Relaxed crystal structures

Ti2RuIr (P4/mmm), relaxed in r2SCAN:
{"group": "P4/mmm", "cell": {"a": 4.287, "c": 3.184}, "sites": [["Ru", "1a", 0, 0, 0], ["Ir", "1c", 0.5, 0.5, 0], ["Ti", "2e", 0, 0.5, 0.5]]}

Ti2RuCu (P4/mmm), relaxed in r2SCAN:
{"group": "P4/mmm", "cell": {"a": 4.322, "c": 3.07}, "sites": [["Ru", "1a", 0, 0, 0], ["Cu", "1c", 0.5, 0.5, 0], ["Ti", "2e", 0, 0.5, 0.5]]}

Ti2Ir3Al (P-3m1), relaxed in r2SCAN:
{"group": "P-3m1", "cell": {"a": 4.348, "c": 5.335}, "sites": [["Al", "1a", 0, 0, 0], ["Ti", "2d", "1/3", "2/3", 0.6745], ["Ir", "1b", 0, 0, 0.5], ["Ir", "2d", "1/3", "2/3", 0.168]]}

Ti2Ir3Al (C2/m), relaxed in r2SCAN:
{"group": "C2/m", "cell": {"a": 7.967, "b": 4.119, "c": 5.368, "beta": 99.04}, "sites": [["Al", "2a", 0, 0, 0], ["Ti", "4i", 0.3368, 0, 0.6791], ["Ir", "2c", 0, 0, 0.5], ["Ir", "4i", 0.3315, 0, 0.1736]]}

ScTi2Ir3 (C2/m), relaxed in PBEsol:
{"group": "C2/m", "cell": {"a": 7.993, "b": 4.215, "c": 5.429, "beta": 97.04}, "sites": [["Sc", "2a", 0, 0, 0], ["Ti", "4i", 0.3309, 0, 0.6658], ["Ir", "2c", 0, 0, 0.5], ["Ir", "4i", 0.3332, 0, 0.1755]]}

Ti2Ir3Ga (C2/m), relaxed in PBEsol:
{"group": "C2/m", "cell": {"a": 8.003, "b": 4.085, "c": 5.355, "beta": 100.64}, "sites": [["Ga", "2a", 0, 0, 0], ["Ti", "4i", 0.3416, 0, 0.6837], ["Ir", "2c", 0, 0, 0.5], ["Ir", "4i", 0.3267, 0, 0.1803]]}

Ti2Ir3Zn (C2/m), relaxed in PBEsol:
{"group": "C2/m", "cell": {"a": 7.844, "b": 4.121, "c": 5.315, "beta": 97.81}, "sites": [["Zn", "2a", 0, 0, 0], ["Ti", "4i", 0.3402, 0, 0.6864], ["Ir", "2c", 0, 0, 0.5], ["Ir", "4i", 0.328, 0, 0.1807]]}

Ti2Ir2PtZn (C2/m), relaxed in PBEsol:
{"group": "C2/m", "cell": {"a": 8.109, "b": 4.061, "c": 5.341, "beta": 101.28}, "sites": [["Zn", "2a", 0, 0, 0], ["Ti", "4i", 0.3394, 0, 0.6904], ["Pt", "2c", 0, 0, 0.5], ["Ir", "4i", 0.3292, 0, 0.1815]]}

Ti2Ir2PtZn (C2/m), relaxed in r2SCAN:
{"group": "C2/m", "cell": {"a": 8.119, "b": 4.087, "c": 5.379, "beta": 100.91}, "sites": [["Zn", "2a", 0, 0, 0], ["Ti", "4i", 0.3392, 0, 0.6909], ["Pt", "2c", 0, 0, 0.5], ["Ir", "4i", 0.3293, 0, 0.1817]]}

Ti2Ir2PtZn (Cmmm), relaxed in r2SCAN:
{"group": "Cmmm", "cell": {"a": 12.349, "b": 4.071, "c": 3.496}, "sites": [["Zn", "2a", 0, 0, 0], ["Ti", "4g", 0.3354, 0, 0], ["Pt", "2c", 0.5, 0, 0.5], ["Ir", "4h", 0.169, 0, 0.5]]}
